Relaxed point defects in Sr2RbY2Ge2AsO12 (I41/acd)

Each is one defect in a periodic cell, named by the atoms that it adds and removes. Nearby atoms may have rearranged, and its site needn't be the most stable one. Unless it was free, the lattice is the bulk crystal's, which may come from another functional.

Ga in place of one Ge atom (As4GaGe7O48Rb4Sr8Y8, charge +1), relaxed in r2SCAN:
80
Lattice="6.5869 6.5869 -6.7001 6.5869 6.5869 6.7001 6.5869 -6.5869 -6.7001" pbc="T T T"
O 12.598 0.526 -11.338
Ge 11.502 0 -10.05
O 10.401 1.26 -9.406
O 14.339 2.624 -9.334
O 12.599 -0.526 -8.762
As 13.16 3.343 -8.349
O 9.383 3.851 -7.919
O 8.704 -0.407 -7.413
O 13.884 4.538 -7.361
O 12.456 2.162 -7.341
Ge 9.906 -1.576 -6.727
Y 13.173 0.042 -6.67
Sr 9.911 1.735 -6.662
Sr 16.5 4.849 -6.737
Ge 9.896 4.992 -6.655
Y 6.669 -0.076 -6.648
O 7.289 2.048 -6.05
O 8.636 6.108 -6.071
O 11.097 -0.432 -6.028
O 15.286 6.989 -5.994
O 9.287 -2.678 -5.484
O 10.471 3.915 -5.359
As 6.571 3.244 -5.059
Rb 6.572 -3.339 -5.022
Rb 13.204 3.377 -5
O 7.131 -0.569 -4.609
O 13.72 0.608 -4.576
O 10.039 7.855 -4.16
O 5.394 2.524 -4.057
O 7.752 3.959 -4.073
O 9.408 1.21 -4.035
O 16.982 5.332 -3.994
O 12.709 6.164 -3.985
Y 9.832 -3.272 -3.398
Sr 4.979 0.007 -3.377
Ge 8.285 -0.002 -3.369
Sr 11.583 0 -3.35
Y 3.311 3.258 -3.352
Sr 14.99 6.596 -3.352
Y 3.315 -3.255 -3.343
Y 9.827 3.271 -3.301
Sr 8.033 6.59 -3.348
Ga 10.992 6.585 -3.344
O 9.405 -1.207 -2.684
O 2.849 1.193 -2.67
O 11.961 2.626 -2.674
O 14.414 3.963 -2.652
O 5.398 -2.517 -2.65
O 12.704 6.998 -2.64
O 10.029 5.317 -2.535
O 7.126 0.571 -2.134
Rb 6.569 3.343 -1.685
As 13.183 3.288 -1.687
Rb 13.206 9.811 -1.704
O 3.864 3.852 -1.259
O 10.471 9.26 -1.336
O 9.282 2.671 -1.216
O 11.097 0.43 -0.671
O 13.845 2.073 -0.695
O 12.502 4.511 -0.709
O 8.634 7.067 -0.631
O 4.586 -0.449 -0.489
Y 6.678 0.079 -0.101
Ge 9.906 1.573 0.027
Sr 3.252 1.71 0.003
Sr 9.831 4.872 -0.004
Ge 9.893 8.181 -0.041
Y 13.175 13.132 -0.029
O 11.165 7.031 0.502
O 12.454 11.015 0.638
O 5.925 2.064 0.705
O 7.259 4.51 0.693
O 9.379 9.322 1.222
O 10.447 2.731 1.261
As 6.599 3.292 1.683
O 7.827 2.618 2.653
O 5.377 3.953 2.668
O 9.431 5.392 2.666
Ge 8.272 6.588 3.349
O 7.133 5.982 4.575

Ga in place of one Ge atom (As4GaGe7O48Rb4Sr8Y8, atomic moments summing to 0.9 μB), loosely relaxed in r2SCAN:
80
Lattice="6.5869 6.5869 -6.7001 6.5869 6.5869 6.7001 6.5869 -6.5869 -6.7001" pbc="T T T"
O 12.615 0.549 -11.313
Ge 11.492 -0.001 -10.051
O 10.356 1.23 -9.401
O 14.359 2.606 -9.342
O 12.616 -0.549 -8.79
As 13.166 3.309 -8.358
O 9.35 3.84 -7.95
O 7.285 -4.493 -7.381
O 8.679 -0.438 -7.377
O 12.46 2.113 -7.37
O 13.868 4.5 -7.357
Ge 9.889 -1.589 -6.705
Y 6.614 -0.022 -6.689
Y 13.175 0.007 -6.697
Sr 9.892 1.714 -6.687
Sr 16.479 4.873 -6.718
Ge 9.886 4.986 -6.699
O 8.649 6.112 -6.066
O 11.1 -0.443 -6.039
O 7.281 2.087 -6.045
O 15.266 7.025 -6.025
O 9.311 -2.703 -5.452
O 10.464 3.872 -5.436
Rb 6.589 -3.298 -5.015
As 6.579 3.279 -5.045
Rb 13.194 3.282 -5.01
O 7.129 -0.543 -4.599
O 13.717 0.557 -4.595
O 12.672 6.05 -4.531
O 7.773 3.981 -4.061
O 10.186 7.846 -4.093
O 9.418 1.214 -4.019
O 5.393 2.569 -4.047
O 16.943 5.355 -4.001
O 14.384 9.181 -4.043
Y 3.305 -3.283 -3.362
Y 9.868 -3.302 -3.363
Sr 4.988 0.001 -3.35
Ge 8.284 0 -3.351
Sr 11.573 0 -3.35
Sr 8.158 6.586 -3.351
Ga 11.317 6.587 -3.352
Sr 14.85 6.587 -3.351
Y 3.306 3.282 -3.338
Y 9.868 3.304 -3.338
O 5.393 -2.568 -2.656
O 9.418 -1.213 -2.683
O 2.837 1.214 -2.696
O 11.978 2.601 -2.662
O 14.384 3.992 -2.659
O 10.186 5.328 -2.611
O 12.671 7.124 -2.171
O 7.129 0.544 -2.103
Rb 6.588 3.299 -1.687
As 13.181 3.292 -1.675
Rb 13.195 9.892 -1.692
O 10.465 9.301 -1.267
O 9.31 2.704 -1.25
O 3.855 3.844 -1.242
O 11.1 0.443 -0.663
O 12.487 4.495 -0.686
O 4.533 -0.449 -0.616
O 8.65 7.062 -0.635
Y 6.614 0.021 -0.013
Ge 9.889 1.589 0.003
Sr 3.288 1.704 0.042
Sr 9.875 4.883 -0.046
Ge 9.886 8.188 -0.003
Y 13.175 13.166 -0.005
O 11.12 7.036 0.615
O 5.9 2.092 0.685
O 7.286 4.492 0.68
O 12.459 11.061 0.667
O 10.441 2.743 1.241
O 9.35 9.335 1.247
As 6.594 3.295 1.673
O 5.391 3.986 2.661
O 9.425 5.373 2.694
Ge 8.275 6.587 3.349
O 7.13 6.03 4.593
